Relaxed surfaces of ZrS2Se2Ga2 (P3m1)

Miller indices refer to the conventional cell with roughly a = 3.7 Å, c = 15.5 Å. A slab's termination, or an adsorbate's site, needn't be the most stable one. Unless it was free, the lattice is the bulk crystal's, which may come from another functional.

A (0001) slab (2 Ga, 2 S, 2 Se and 1 Zr atoms), relaxed in r2SCAN with the first 2 atoms held:
7
Lattice="3.7345 0 0 -1.8673 3.2342 0 0 0 26.0854" pbc="T T F"
Ga 0 2.156 11.107
Se 0 0 12.277
Se 0 0 7.501
Ga 0 2.156 8.67
S 0 2.156 15.741
Zr 0 0 17.157
S 1.867 1.078 18.572

A (01-16) slab (12 Ga, 12 S, 12 Se and 6 Zr atoms), relaxed in r2SCAN with the first 20 atoms held:
42
Lattice="3.7345 0 0 0 24.2709 0 0 0 28.5322" pbc="T T F"
Se 0 10.986 11.385
S 0 21.671 11.522
Ga 0 7.096 12.974
Ga 1.867 11.146 12.968
S 1.867 19.108 13.138
Se 1.867 5.531 13.262
Se 1.867 13.572 13.328
Zr 1.867 21.682 13.302
S 1.867 24.257 13.464
Ga 1.867 9.682 14.917
Ga 0 13.732 14.91
S 0 21.694 15.081
Se 0 8.117 15.204
Zr 0 24.268 15.244
Se 0 16.158 15.27
S 0 2.572 15.407
Ga 0 12.267 16.86
Ga 1.867 16.317 16.853
S 1.867 0.009 17.024
Se 1.867 10.703 17.147
Se 0 5.205 7.762
S 0 16.19 7.827
Ga 1.867 5.786 9.033
Zr 1.867 16.766 9.301
Se 1.867 8.225 9.491
S 1.867 19.213 9.549
Ga 0 8.53 11.027
Se 0 2.765 11.161
Ga 1.867 4.171 11.198
S 0 16.59 11.181
Zr 0 19.093 11.39
Zr 1.867 2.594 17.142
Se 1.867 18.865 17.228
S 1.867 5.091 17.384
Ga 0 18.044 18.547
Ga 1.867 14.927 18.899
S 0 2.458 18.995
Se 0 13.323 19.089
Zr 0 4.899 19.257
S 1.867 5.463 20.741
Ga 0 17.324 20.857
Se 1.867 15.774 21.232
